Relaxed structures from a DFT study of CF2 adsorbed on hydroxylated bixbyite In2O3(111), with 3.4 bridging OH per nm²

They can include metastable forms and reference structures, such as a clean host or a free molecule. Learned potentials proposed many of the starting structures, and made any amorphous part.

A slab (CF2H12In48O78), relaxed in r2SCAN+rVV10 with the first 49 atoms held:
141
Lattice="14.3236 0 0 -7.1618 12.4046 0 0 0 28" pbc="T T F"
H 4.276 0.312 5.001
H 11.913 3.546 5
H 5.291 8.563 5
H 0.086 6.326 5.257
H -1.729 9.163 5.256
H 1.632 9.319 5.257
O 4.125 0.157 5.938
O 12.12 3.493 5.937
O 5.232 8.755 5.94
O -0.043 6.332 6.211
O 1.694 9.202 6.211
O -1.659 9.272 6.21
O 3.449 5.996 6.622
O -3.696 6.417 6.621
O 0.241 12.394 6.621
O 8.838 3.029 6.812
O 5.363 3.233 6.812
O 7.277 6.14 6.812
O 10.528 0.131 6.859
O 2.008 3.218 6.858
O 8.942 9.053 6.859
In -1.904 5.331 7.169
In 3.492 8.091 7.17
In -1.595 11.385 7.169
In 3.666 1.933 7.328
In 7.031 1.986 7.265
In 10.812 2.209 7.328
In 9.084 5.096 7.264
In 5.364 5.319 7.264
In 7 8.26 7.328
In -0.003 8.269 7.389
In 1.7 5.216 7.525
In -3.497 8.32 7.525
In 1.79 11.269 7.525
In 0.347 2.245 7.673
In -5.394 10.978 7.673
In 5.04 11.583 7.672
O 1.87 0.644 7.817
O 12.826 1.298 7.816
O 6.782 10.46 7.818
O -0.257 4.351 8.133
O 3.517 10.007 8.134
O -3.268 10.448 8.133
O 5.279 0.783 8.196
O 11.002 4.181 8.196
O 5.197 7.437 8.195
O -1.653 7.294 8.305
O 1.667 7.327 8.305
O -0.021 10.185 8.306
O 8.699 5.205 9.35
O 7.275 2.261 9.363
O 5.422 4.956 9.37
O 7.444 8.185 9.545
O 10.547 1.852 9.553
O 3.482 2.361 9.584
O 1.953 4.884 9.74
O -3.893 8.274 9.683
O 1.951 11.643 9.708
O -5.554 11.112 9.845
O 0.296 2.031 9.858
O 5.264 11.64 9.859
In 2.054 0.839 10.111
In 6.886 10.176 10.146
In 5.402 1.288 10.208
In 12.542 1.342 10.169
In 10.503 4.037 10.212
In 5.586 7.066 10.199
In -0.008 4.149 10.308
In -3.566 10.321 10.296
In 3.572 10.331 10.307
In 7.141 4.138 10.397
In 1.763 6.97 10.384
In 8.939 6.986 10.434
In -2.044 7.392 10.442
In 8.75 1.2 10.481
In 0.256 10.497 10.453
In 3.807 4.223 10.559
O -0.246 6.281 10.824
O -1.599 9.517 10.788
O 1.897 9.017 10.854
O -3.265 12.368 10.942
O -1.917 3.394 10.981
O 5.189 9.016 10.954
O 6.866 0.07 11.15
O 10.869 5.921 11.133
O 3.727 6.43 11.136
O 8.87 3.334 11.404
O 5.509 3.076 11.456
O 6.913 5.994 11.485
O 1.621 0.893 12.248
O 12.646 0.941 12.329
O 7.207 10.459 12.305
O 9.077 7.508 12.432
O 9.118 0.852 12.504
O 0.334 3.976 12.524
O -3.871 10.163 12.487
O 3.635 10.677 12.485
O 3.376 4.213 12.849
O -1.871 7.616 12.83
O 0.339 10.235 12.797
In -0.366 6.064 12.981
In 2.11 9.217 13.044
In -1.762 9.679 12.969
In -1.7 3.042 13.133
O 1.438 7.076 13.118
In 5.41 9.446 13.084
In -3.685 12.255 13.086
In 3.378 6.265 13.207
In 7.135 12.366 13.213
In 1.862 2.75 13.276
In -3.612 6.334 13.333
In 0.161 12.387 13.338
In 7.511 6.372 13.44
In 10.841 0.173 13.479
In 8.985 2.941 13.471
In 5.224 2.975 13.524
In 8.772 9.308 13.484
O -1.972 5.03 13.81
O 3.846 8.213 13.847
O -1.795 11.61 13.802
O 9.044 5.041 13.915
O 3.594 1.758 14.014
O 7.064 2.097 13.953
O 10.898 2.245 14.084
O 6.926 8.29 14.067
O 5.718 5.179 14.183
O 0.07 1.922 14.393
O -5.499 11.4 14.408
O 5.48 11.428 14.421
O -4.158 8.081 14.715
O 1.965 11.735 14.665
H 4.421 7.121 15.296
H -0.005 1.93 15.355
C 5.31 5.37 15.435
H 5.571 11.297 15.371
H -5.397 11.529 15.358
O 4.201 6.192 15.561
H 1.914 11.825 15.622
H -4.253 7.957 15.664
F 4.915 4.168 15.978
F 6.311 5.837 16.228
